Relaxed surfaces of Fe2Al3Si (Fd-3m)

Miller indices refer to the conventional cell with roughly a = 10.7 Å. A slab's termination, or an adsorbate's site, needn't be the most stable one. Unless it was free, the lattice is the bulk crystal's, which may come from another functional.

A (111) slab with H added as an adsorbate (Al48Fe32HSi16, net moment 0.4 μB), relaxed in r2SCAN with the first 49 atoms held:
97
Lattice="7.585 0 0 0 13.1376 0 0 0 26.5262" pbc="T T F"
Si 1.896 1.103 5.783
Al 0.489 6.285 6.299
Al 3.304 6.285 6.299
Al 5.689 10.2 6.301
Al 1.896 3.707 6.398
Al 4.035 12.989 6.39
Al 7.343 12.989 6.39
Fe 5.689 6.232 7.401
Fe 4.432 8.351 7.449
Fe 6.946 8.351 7.449
Fe 0.557 1.877 7.591
Fe 3.235 1.877 7.591
Fe 1.896 12.668 7.615
Al 5.689 1.613 7.748
Al 4.229 4.147 7.742
Al 7.149 4.147 7.742
Al 1.896 8.137 7.716
Al 0.429 10.67 7.722
Al 3.364 10.67 7.722
Fe 5.689 12.06 8.031
Fe 1.896 5.445 8.374
Si 3.827 6.597 8.931
Si 7.551 6.597 8.931
Si 5.689 9.839 8.908
Si 0.034 0.019 8.971
Si 3.759 0.019 8.971
Si 1.896 3.208 8.987
Fe 5.689 7.67 9.794
Fe 1.896 1.09 9.878
Al 4.162 2.399 9.986
Al 7.216 2.399 9.986
Al 5.689 5.047 9.986
Al 0.383 8.976 9.972
Al 3.409 8.976 9.972
Al 1.896 11.602 9.977
Fe 5.689 0.468 10.225
Fe 4.326 11.238 10.216
Fe 7.052 11.238 10.216
Fe 0.511 4.693 10.269
Fe 3.281 4.693 10.269
Fe 1.896 7.079 10.274
Al 0.38 0.204 11.546
Al 3.413 0.204 11.546
Al 4.161 6.798 11.548
Al 7.217 6.798 11.548
Al 5.689 9.424 11.521
Al 1.896 2.849 11.573
Si 1.896 5.482 12.031
Si 5.689 12.034 11.996
Al 5.689 1.528 12.471
Al 4.172 4.175 12.495
Al 7.206 4.175 12.495
Al 1.896 8.09 12.503
Al 0.368 10.721 12.477
Al 3.424 10.721 12.477
Fe 1.896 3.907 13.793
Fe 0.528 6.275 13.795
Fe 3.265 6.275 13.795
Fe 5.689 10.434 13.752
Fe 4.304 12.827 13.755
Fe 7.073 12.827 13.755
Al 1.896 12.48 14.038
Al 0.368 1.983 14.061
Al 3.425 1.983 14.061
Al 5.689 5.906 14.077
Al 4.179 8.53 14.052
Al 7.198 8.53 14.052
Fe 5.689 3.292 14.177
Fe 1.896 9.845 14.234
Si 5.689 1.174 15.068
Si 3.831 4.365 15.081
Si 7.547 4.365 15.081
Si 1.896 7.671 15.106
Si 0.036 10.919 15.094
Si 3.757 10.919 15.094
Fe 5.689 12.069 15.646
Fe 1.896 5.457 15.949
Al 0.43 0.233 16.282
Al 3.362 0.233 16.282
Al 1.896 2.77 16.277
Al 4.222 6.831 16.295
Al 7.155 6.831 16.295
Al 5.689 9.371 16.305
Fe 4.358 2.506 16.505
Fe 7.02 2.506 16.505
Fe 5.689 4.822 16.503
Fe 0.641 9.153 16.577
Fe 3.152 9.153 16.577
Fe 1.896 11.285 16.628
Al 5.689 0.634 17.632
Al 0.29 4.549 17.639
Al 3.502 4.549 17.639
Al 1.896 7.29 17.714
Al 4.281 11.221 17.724
Al 7.097 11.221 17.724
Si 5.689 3.264 18.281
H 5.689 3.227 19.767

A (111) slab with N added as an adsorbate (Al48Fe32NSi16, net moment 0.7 μB), relaxed in r2SCAN with the first 49 atoms held:
97
Lattice="7.585 0 0 0 13.1376 0 0 0 26.5262" pbc="T T F"
Si 1.896 1.103 5.783
Al 0.489 6.285 6.299
Al 3.304 6.285 6.299
Al 5.689 10.2 6.301
Al 1.896 3.707 6.398
Al 4.035 12.989 6.39
Al 7.343 12.989 6.39
Fe 5.689 6.232 7.401
Fe 4.432 8.351 7.449
Fe 6.946 8.351 7.449
Fe 0.557 1.877 7.591
Fe 3.235 1.877 7.591
Fe 1.896 12.668 7.615
Al 5.689 1.613 7.748
Al 4.229 4.147 7.742
Al 7.149 4.147 7.742
Al 1.896 8.137 7.716
Al 0.429 10.67 7.722
Al 3.364 10.67 7.722
Fe 5.689 12.06 8.031
Fe 1.896 5.445 8.374
Si 3.827 6.597 8.931
Si 7.551 6.597 8.931
Si 5.689 9.839 8.908
Si 0.034 0.019 8.971
Si 3.759 0.019 8.971
Si 1.896 3.208 8.987
Fe 5.689 7.67 9.794
Fe 1.896 1.09 9.878
Al 4.162 2.399 9.986
Al 7.216 2.399 9.986
Al 5.689 5.047 9.986
Al 0.383 8.976 9.972
Al 3.409 8.976 9.972
Al 1.896 11.602 9.977
Fe 5.689 0.468 10.225
Fe 4.326 11.238 10.216
Fe 7.052 11.238 10.216
Fe 0.511 4.693 10.269
Fe 3.281 4.693 10.269
Fe 1.896 7.079 10.274
Al 0.38 0.204 11.546
Al 3.413 0.204 11.546
Al 4.161 6.798 11.548
Al 7.217 6.798 11.548
Al 5.689 9.424 11.521
Al 1.896 2.849 11.573
Si 1.896 5.482 12.031
Si 5.689 12.034 11.996
Al 5.689 1.519 12.469
Al 4.172 4.173 12.491
Al 7.206 4.172 12.491
Al 1.896 8.1 12.497
Al 0.366 10.728 12.477
Al 3.427 10.728 12.477
Fe 5.689 10.443 13.748
Fe 1.896 3.895 13.804
Fe 0.525 6.268 13.803
Fe 3.267 6.268 13.803
Fe 4.312 12.83 13.761
Fe 7.065 12.83 13.761
Al 4.181 8.544 14.032
Al 7.197 8.544 14.032
Al 1.896 12.468 14.039
Al 0.361 1.967 14.052
Al 3.431 1.967 14.052
Al 5.689 5.908 14.065
Fe 5.689 3.293 14.173
Fe 1.896 9.845 14.226
Si 5.689 1.171 15.073
Si 3.851 4.35 15.104
Si 7.527 4.35 15.104
Si 1.896 7.718 15.099
Si 0.035 10.919 15.08
Si 3.757 10.919 15.08
Fe 5.689 12.065 15.69
Fe 1.896 5.475 15.779
Al 0.427 0.211 16.28
Al 3.366 0.211 16.279
Al 1.896 2.679 16.265
Al 4.269 6.872 16.273
Al 7.109 6.872 16.273
Al 5.689 9.386 16.27
Fe 4.334 2.508 16.479
Fe 7.043 2.508 16.48
Fe 5.689 4.857 16.493
Fe 0.639 9.138 16.582
Fe 3.153 9.138 16.583
Fe 1.896 11.258 16.621
Al 5.689 0.679 17.639
Al 0.269 4.51 17.704
Al 3.523 4.51 17.704
Al 1.896 7.264 17.725
Al 4.263 11.196 17.727
Al 7.114 11.196 17.727
N 1.896 5.395 17.986
Si 5.689 3.253 18.281
